Relaxed structures: P4/mmm MnPt(001) on Fm-3m Cu(100)

2 cells of MnPt(001) on 5 of Cu(100), with [100] along [01-3]; the film is strained by −0.1% and −0.1% in the plane and +0.1% along its normal. The learned potential PET-MAD placed the film on the substrate, for up to three pairs of terminations. DFT then relaxed up to 6 Å on each side of the interface, with the rest of the substrate held and the rest of the film rigid, and the same atoms of each slab alone.

The interface (35 Cu, 16 Mn and 16 Pt atoms), relaxed in r2SCAN+rVV10:
67
Lattice="2.5239 5.0479 0 -5.0479 2.5239 0 0 0 38.4" pbc="T T F"
Cu -2.524 2.523 6.513
Cu 0 2.523 6.513
Cu -2.524 5.047 6.513
Cu 0 5.047 6.513
Cu -2.524 7.57 6.513
Cu -1.263 1.261 8.23
Cu -3.787 3.784 8.23
Cu -1.263 3.784 8.23
Cu 1.261 3.784 8.23
Cu -1.263 6.308 8.23
Cu 0.001 0.001 10.008
Cu -2.523 2.525 10.008
Cu 0.001 2.525 10.008
Cu -2.523 5.049 10.008
Cu 0.001 5.049 10.008
Cu -1.262 1.262 11.762
Cu -3.786 3.786 11.762
Cu -1.262 3.786 11.762
Cu 1.262 3.786 11.762
Cu -1.262 6.31 11.762
Cu -0.004 0.01 13.528
Cu -2.534 2.518 13.528
Cu 0.012 2.528 13.528
Cu -2.518 5.036 13.528
Cu 0.001 5.047 13.558
Cu -1.24 1.3 15.292
Cu -1.28 3.744 15.291
Cu -3.784 3.784 15.325
Cu 1.303 3.764 15.291
Cu -1.3 6.328 15.291
Cu 0.002 5.046 16.872
Cu -0.07 0.072 17.12
Cu -2.596 2.45 17.119
Cu 0.077 2.594 17.12
Cu -2.45 4.971 17.119
Mn -3.781 3.78 19.14
Mn -1.258 2.517 19.245
Mn -2.518 6.305 19.245
Mn 0.005 5.042 19.258
Pt -0.615 0.624 21.007
Pt -3.149 1.898 21.007
Pt 0.636 3.138 21.006
Pt -1.899 4.411 21.006
Mn 0.005 5.041 22.841
Mn -1.256 2.518 22.852
Mn -3.781 3.78 22.857
Mn -2.519 6.303 22.852
Pt -0.626 0.625 24.659
Pt -3.15 1.887 24.659
Pt 0.636 3.149 24.659
Pt -1.888 4.411 24.659
Mn -1.257 2.518 26.486
Mn -3.781 3.78 26.486
Mn 0.005 5.042 26.486
Mn -2.519 6.304 26.486
Pt -0.626 0.625 28.313
Pt -3.15 1.887 28.313
Pt 0.636 3.149 28.313
Pt -1.888 4.411 28.313
Mn -1.257 2.518 30.14
Mn -3.781 3.78 30.14
Mn 0.005 5.042 30.14
Mn -2.519 6.304 30.14
Pt -0.626 0.625 31.967
Pt -3.15 1.887 31.967
Pt 0.636 3.149 31.967
Pt -1.888 4.411 31.967

The strained slab of P4/mmm MnPt(001) alone (16 Mn and 16 Pt atoms), relaxed in r2SCAN+rVV10:
32
Lattice="2.5239 5.0479 0 -5.0479 2.5239 0 0 0 25.92" pbc="T T F"
Mn -1.26 2.519 6.6
Mn -3.784 3.781 6.6
Mn 0.002 5.043 6.6
Mn -2.522 6.305 6.6
Pt -0.629 0.626 8.371
Pt -3.153 1.888 8.371
Pt 0.633 3.15 8.371
Pt -1.891 4.412 8.371
Mn -1.26 2.519 10.231
Mn -3.784 3.781 10.231
Mn 0.002 5.043 10.231
Mn -2.522 6.305 10.231
Pt -0.629 0.627 12.046
Pt -3.153 1.889 12.046
Pt 0.633 3.151 12.046
Pt -1.891 4.412 12.046
Mn -1.26 2.52 13.873
Mn -3.784 3.781 13.873
Mn 0.002 5.043 13.873
Mn -2.522 6.305 13.873
Pt -0.629 0.627 15.701
Pt -3.153 1.889 15.701
Pt 0.633 3.151 15.701
Pt -1.891 4.412 15.701
Mn -1.26 2.52 17.528
Mn -3.784 3.781 17.528
Mn 0.002 5.043 17.528
Mn -2.522 6.305 17.528
Pt -0.629 0.627 19.355
Pt -3.153 1.889 19.355
Pt 0.633 3.151 19.355
Pt -1.891 4.412 19.355

The strained slab of P4/mmm MnPt(001) alone (16 Mn and 16 Pt atoms), relaxed in r2SCAN+rVV10:
32
Lattice="2.5239 5.0479 0 -5.0479 2.5239 0 0 0 25.92" pbc="T T F"
Pt -0.625 0.724 6.648
Pt -3.149 1.986 6.648
Pt 0.637 3.248 6.648
Pt -1.887 4.51 6.648
Mn -1.256 2.617 8.351
Mn -3.78 3.879 8.351
Mn 0.006 5.141 8.351
Mn -2.518 6.403 8.351
Pt -0.625 0.724 10.24
Pt -3.149 1.986 10.24
Pt 0.637 3.248 10.24
Pt -1.887 4.51 10.24
Mn -1.256 2.617 12.046
Mn -3.78 3.879 12.046
Mn 0.006 5.141 12.046
Mn -2.518 6.403 12.046
Pt -0.625 0.724 13.873
Pt -3.149 1.986 13.873
Pt 0.637 3.248 13.873
Pt -1.887 4.51 13.873
Mn -1.256 2.617 15.701
Mn -3.78 3.879 15.701
Mn 0.006 5.141 15.701
Mn -2.518 6.403 15.701
Pt -0.625 0.724 17.528
Pt -3.149 1.986 17.528
Pt 0.637 3.248 17.528
Pt -1.887 4.51 17.528
Mn -1.256 2.617 19.355
Mn -3.78 3.879 19.355
Mn 0.006 5.141 19.355
Mn -2.518 6.403 19.355
